Relaxed crystal structures

Ba3Sn3Bi4 (I-43d), relaxed in r2SCAN:
{"group": "I-43d", "cell": {"a": 11.47}, "sites": [["Ba", "12a", 0.375, 0, 0.25], ["Sn", "12b", 0.875, 0, 0.25], ["Bi", "16c", 0.0784, 0.0784, 0.0784]]}

Ba3Sn3Bi4 (Cmmm), relaxed in r2SCAN:
{"group": "Cmmm", "cell": {"a": 4.758, "b": 30.363, "c": 4.974}, "sites": [["Ba", "2a", 0, 0, 0], ["Ba", "4i", 0, 0.179, 0], ["Sn", "2c", 0.5, 0, 0.5], ["Sn", "4j", 0, 0.2773, 0.5], ["Bi", "4j", 0, 0.0873, 0.5], ["Bi", "4i", 0, 0.4126, 0]]}

Ba3Sn3Bi4 (P21/m), relaxed in r2SCAN:
{"group": "P2_1/m", "cell": {"a": 8.1, "b": 4.777, "c": 19.998, "beta": 98.94}, "sites": [["Ba", "2e", 0.7536, 0.25, 0.0122], ["Ba", "2e", 0.8478, 0.25, 0.2392], ["Ba", "2e", 0.3549, 0.75, 0.2702], ["Bi", "2e", 1.0048, 0.75, 0.1276], ["Bi", "2e", 0.5945, 0.75, 0.1296], ["Bi", "2e", 0.2996, 0.25, 0.1312], ["Bi", "2e", -0.0049, 0.75, 0.3765], ["Sn", "2e", 0.5944, 0.25, 0.382], ["Sn", "2e", 0.227, 0.25, 0.3997], ["Sn", "2e", 0.7107, 0.75, 0.4567]]}

Ba3Sn3Bi4 (R3m), relaxed in r2SCAN:
{"group": "R3m", "cell": {"a": 10.88, "c": 13.077}, "sites": [["Ba", "9b", 0.164, -0.164, 0.3333], ["Sn", "9b", -0.1219, 0.1219, -0.054], ["Bi", "9b", 0.1402, -0.1402, 0.0694], ["Bi", "3a", 0, 0, -0.2072]]}

Ba3Sn3Bi4 (Pm), relaxed in r2SCAN:
{"group": "Pm", "cell": {"a": 14.494, "b": 4.696, "c": 6.147, "beta": 107.47}, "sites": [["Ba", "1a", 0.722, 0, 0.633], ["Ba", "1a", 0.3902, 0, 0.5171], ["Ba", "1b", 0.0597, 0.5, 0.5571], ["Sn", "1b", 0.8909, 0.5, 0.9176], ["Sn", "1b", 0.5715, 0.5, 0.8768], ["Sn", "1a", 0.2669, 0, 0.914], ["Bi", "1a", 0.0273, 0, 0.0393], ["Bi", "1b", 0.7656, 0.5, 0.2193], ["Bi", "1a", 0.5026, 0, 0.098], ["Bi", "1b", 0.226, 0.5, 0.1706]]}

Ba3Sn3Bi4 (P2/m), relaxed in r2SCAN:
{"group": "P2/m", "cell": {"a": 8.005, "b": 4.747, "c": 81.203, "beta": 91.77}, "sites": [["Ba", "2m", 0.0088, 0, 0.0281], ["Ba", "2n", 0.5106, 0.5, 0.0336], ["Ba", "2n", 0.5285, 0.5, 0.0907], ["Ba", "2m", 0.0305, 0, 0.0971], ["Ba", "2m", 0.0484, 0, 0.1541], ["Ba", "2n", 0.5504, 0.5, 0.1603], ["Ba", "2n", 0.5681, 0.5, 0.2175], ["Ba", "2m", 0.0704, 0, 0.2238], ["Ba", "2m", 0.0868, 0, 0.281], ["Ba", "2n", 0.5904, 0.5, 0.2873], ["Ba", "2n", 0.601, 0.5, 0.3453], ["Ba", "2m", 0.1081, 0, 0.3501], ["Bi", "2n", 0.1917, 0.5, 0], ["Bi", "2m", 0.3174, 0, 0.0619], ["Bi", "2m", 0.7215, 0, 0.0619], ["Bi", "2n", 0.0197, 0.5, 0.0625], ["Bi", "2n", 0.2427, 0.5, 0.1256], ["Bi", "2n", 0.8362, 0.5, 0.1256], ["Bi", "2m", 0.5394, 0, 0.1254], ["Bi", "2m", 0.3561, 0, 0.1889], ["Bi", "2m", 0.7626, 0, 0.1889], ["Bi", "2n", 0.0594, 0.5, 0.189], ["Bi", "2n", 0.2824, 0.5, 0.2524], ["Bi", "2n", 0.8759, 0.5, 0.2524], ["Bi", "2m", 0.5792, 0, 0.2523], ["Bi", "2m", 0.3964, 0, 0.3155], ["Bi", "2m", 0.8, 0, 0.3162], ["Bi", "2n", 0.1004, 0.5, 0.3158], ["Sn", "2m", 0.46, 0, 0.3761], ["Sn", "2n", 0.9408, 0.5, 0.3765], ["Sn", "2m", 0.7915, 0, 0.3904], ["Sn", "2n", 0.2895, 0.5, 0.3886], ["Sn", "2m", 0.8036, 0, 0.4253], ["Sn", "2n", 0.3019, 0.5, 0.4239], ["Sn", "2m", 0.1453, 0, 0.4358], ["Sn", "2n", 0.6404, 0.5, 0.436], ["Sn", "2m", 0.1549, 0, 0.471], ["Sn", "2n", 0.6532, 0.5, 0.4711], ["Sn", "2m", 0.4942, 0, 0.4825], ["Sn", "2n", 0.9941, 0.5, 0.4824]]}

Ba3Sn3Bi4 (Pm), relaxed in r2SCAN:
{"group": "Pm", "cell": {"a": 7.992, "b": 4.737, "c": 61.004, "beta": 87.79}, "sites": [["Bi", "1b", 0.203, 0.5, 0], ["Bi", "1b", 0.7884, 0.5, 0.001], ["Bi", "1a", 0.4988, 0, -0.0014], ["Bi", "1a", 0.2683, 0, 0.0846], ["Bi", "1a", 0.6747, 0, 0.0845], ["Bi", "1b", 0.9715, 0.5, 0.0847], ["Bi", "1b", 0.1502, 0.5, 0.1691], ["Bi", "1b", 0.7434, 0.5, 0.1691], ["Bi", "1a", 0.4468, 0, 0.1691], ["Bi", "1a", 0.2186, 0, 0.2536], ["Bi", "1a", 0.6254, 0, 0.2536], ["Bi", "1b", 0.922, 0.5, 0.2536], ["Bi", "1b", 0.1006, 0.5, 0.3381], ["Bi", "1b", 0.6938, 0.5, 0.3381], ["Bi", "1a", 0.3972, 0, 0.3381], ["Bi", "1a", 0.169, 0, 0.4226], ["Bi", "1a", 0.5758, 0, 0.4226], ["Bi", "1b", 0.8724, 0.5, 0.4226], ["Bi", "1b", 0.0507, 0.5, 0.5072], ["Bi", "1b", 0.6441, 0.5, 0.5071], ["Bi", "1a", 0.3475, 0, 0.5071], ["Bi", "1a", 0.1204, 0, 0.5913], ["Bi", "1a", 0.5231, 0, 0.5923], ["Bi", "1b", 0.8239, 0.5, 0.5916], ["Ba", "1a", 0.9856, 0, 0.0385], ["Ba", "1b", 0.4809, 0.5, 0.0465], ["Ba", "1b", 0.4606, 0.5, 0.1226], ["Ba", "1a", 0.9577, 0, 0.131], ["Ba", "1a", 0.9357, 0, 0.2072], ["Ba", "1b", 0.4331, 0.5, 0.2155], ["Ba", "1b", 0.4108, 0.5, 0.2917], ["Ba", "1a", 0.9084, 0, 0.3001], ["Ba", "1a", 0.886, 0, 0.3762], ["Ba", "1b", 0.3836, 0.5, 0.3846], ["Ba", "1b", 0.361, 0.5, 0.4607], ["Ba", "1a", 0.8588, 0, 0.4691], ["Ba", "1a", 0.835, 0, 0.5453], ["Ba", "1b", 0.3341, 0.5, 0.5537], ["Ba", "1b", 0.3039, 0.5, 0.6314], ["Ba", "1a", 0.8078, 0, 0.6373], ["Ba", "1a", -0.0045, 0, 0.9651], ["Ba", "1b", 0.5048, 0.5, 0.9511], ["Sn", "1a", 0.1389, 0, 0.6722], ["Sn", "1b", 0.624, 0.5, 0.6725], ["Sn", "1a", 0.4628, 0, 0.6906], ["Sn", "1b", -0.0383, 0.5, 0.6894], ["Sn", "1a", 0.4496, 0, 0.737], ["Sn", "1b", -0.0513, 0.5, 0.7366], ["Sn", "1a", 0.7802, 0, 0.7521], ["Sn", "1b", 0.2824, 0.5, 0.7517], ["Sn", "1a", 0.7615, 0, 0.7989], ["Sn", "1b", 0.272, 0.5, 0.7984], ["Sn", "1a", 0.0983, 0, 0.8119], ["Sn", "1b", 0.5994, 0.5, 0.8161], ["Sn", "1a", 0.084, 0, 0.8578], ["Sn", "1b", 0.5879, 0.5, 0.8636], ["Sn", "1a", 0.4041, 0, 0.8767], ["Sn", "1b", -0.0665, 0.5, 0.876], ["Sn", "1a", 0.2695, 0, 0.9207], ["Sn", "1b", 0.032, 0.5, 0.9211]]}

Ba3Sn3Bi4 (R-3m), relaxed in r2SCAN:
{"group": "R-3m", "cell": {"a": 5.333, "c": 46.116}, "sites": [["Sn", "3a", 0, 0, 0], ["Ba", "3b", 0, 0, 0.5], ["Bi", "6c", 0, 0, 0.3152], ["Ba", "6c", 0, 0, 0.3959], ["Bi", "6c", 0, 0, 0.115], ["Sn", "6c", 0, 0, 0.219]]}

Sr3Sn3Bi4 (R-3m), no spin, relaxed in r2SCAN:
{"group": "R-3m", "cell": {"a": 4.783, "c": 55.006}, "sites": [["Sn", "3a", 0, 0, 0], ["Sr", "3b", 0, 0, 0.5], ["Bi", "6c", 0, 0, 0.3032], ["Sr", "6c", 0, 0, 0.3986], ["Bi", "6c", 0, 0, 0.1077], ["Sn", "6c", 0, 0, 0.2036]]}

Ba3Sn3Bi4 (C2/m), relaxed in r2SCAN:
{"group": "C2/m", "cell": {"a": 9.567, "b": 5.145, "c": 15.644, "beta": 100.37}, "sites": [["Ba", "2a", 0, 0, 0], ["Ba", "4i", 0.0875, 0, 0.3131], ["Sn", "2d", 0, 0.5, 0.5], ["Sn", "4i", 0.293, 0, 0.8427], ["Bi", "4i", 0.1946, 0, 0.5552], ["Bi", "4i", 0.3772, 0, 0.1551]]}

BaSnBi (P-6m2), no spin, relaxed in r2SCAN:
{"group": "P-6m2", "cell": {"a": 5.277, "c": 4.806}, "sites": [["Ba", "1a", 0, 0, 0], ["Sn", "1d", "1/3", "2/3", 0.5], ["Bi", "1f", "2/3", "1/3", 0.5]]}

Ba3Sn3Bi4 (Cm), relaxed in r2SCAN:
{"group": "Cm", "cell": {"a": 27.948, "b": 4.791, "c": 5.436, "beta": 90.94}, "sites": [["Ba", "2a", 0, 0, 0], ["Ba", "2a", 0.183, 0, 0.0085], ["Ba", "2a", 0.8154, 0, 0.0358], ["Bi", "2a", 0.0096, 0.5, 0.502], ["Bi", "2a", 0.2878, 0, 0.5274], ["Bi", "2a", 0.7115, 0, 0.503], ["Sn", "2a", 0.0953, 0.5, 0.1719], ["Sn", "2a", 0.9109, 0.5, 0.2176], ["Sn", "2a", 0.0953, 0, 0.5171], ["Bi", "2a", 0.8998, 0, 0.5497]]}

Ba3Sn3Bi4 (P21/m), relaxed in r2SCAN:
{"group": "P2_1/m", "cell": {"a": 14.766, "b": 5.199, "c": 10.127, "beta": 77.03}, "sites": [["Ba", "2e", 0.0435, 0.25, 0.2997], ["Ba", "2e", 0.3603, 0.25, 0.3132], ["Ba", "2e", 0.6857, 0.25, 0.2992], ["Bi", "2e", 0.1804, 0.75, 0.4223], ["Bi", "2e", 0.5095, 0.75, 0.3626], ["Bi", "2e", 0.8584, 0.75, 0.3782], ["Sn", "2e", 0.2644, 0.75, 0.1133], ["Sn", "2e", 0.4782, 0.75, 0.0733], ["Bi", "2e", 0.767, 0.75, 0.0223], ["Sn", "2e", 0.9613, 0.75, 0.0685]]}

Ba3Sn3Bi4 (P21/m), relaxed in r2SCAN:
{"group": "P2_1/m", "cell": {"a": 14.885, "b": 4.966, "c": 10.5, "beta": 85.5}, "sites": [["Ba", "2e", 0.0493, 0.25, 0.311], ["Ba", "2e", 0.3812, 0.25, 0.3872], ["Ba", "2e", 0.7047, 0.25, 0.2169], ["Bi", "2e", 0.1935, 0.75, 0.4596], ["Bi", "2e", 0.5452, 0.75, 0.3135], ["Bi", "2e", 0.8665, 0.75, 0.3508], ["Sn", "2e", 0.2682, 0.75, 0.1716], ["Sn", "2e", 0.4684, 0.75, 0.0689], ["Bi", "2e", 0.7798, 0.75, -0.0288], ["Sn", "2e", 0.9641, 0.75, 0.064]]}

Sr3Sn3Bi4 (P21/m), no spin, relaxed in r2SCAN:
{"group": "P2_1/m", "cell": {"a": 14.598, "b": 4.731, "c": 10.576, "beta": 84.74}, "sites": [["Sr", "2e", 0.0625, 0.25, 0.31], ["Sr", "2e", 0.3906, 0.25, 0.3906], ["Sr", "2e", 0.7196, 0.25, 0.2474], ["Bi", "2e", 0.2057, 0.75, 0.435], ["Bi", "2e", 0.5539, 0.75, 0.3141], ["Bi", "2e", 0.8841, 0.75, 0.3399], ["Sn", "2e", 0.2763, 0.75, 0.1622], ["Sn", "2e", 0.4746, 0.75, 0.0753], ["Bi", "2e", 0.7729, 0.75, -0.0105], ["Sn", "2e", 0.9628, 0.75, 0.0655]]}

Ba3Sn3Bi4 (P21/m), relaxed in r2SCAN:
{"group": "P2_1/m", "cell": {"a": 9.777, "b": 4.655, "c": 16.475, "beta": 103.3}, "sites": [["Ba", "2e", 0.2087, 0.25, 0.0282], ["Ba", "2e", 0.2112, 0.25, 0.3579], ["Ba", "2e", 0.2091, 0.25, 0.714], ["Sn", "2e", 0.5059, 0.25, 0.6223], ["Sn", "2e", 0.6349, 0.25, 0.4682], ["Sn", "2e", 0.9266, 0.25, 0.4565], ["Bi", "2e", 0.484, 0.25, 0.9076], ["Bi", "2e", 0.4861, 0.25, 0.2139], ["Bi", "2e", 0.9064, 0.25, 0.1463], ["Bi", "2e", 0.8763, 0.25, 0.8165]]}
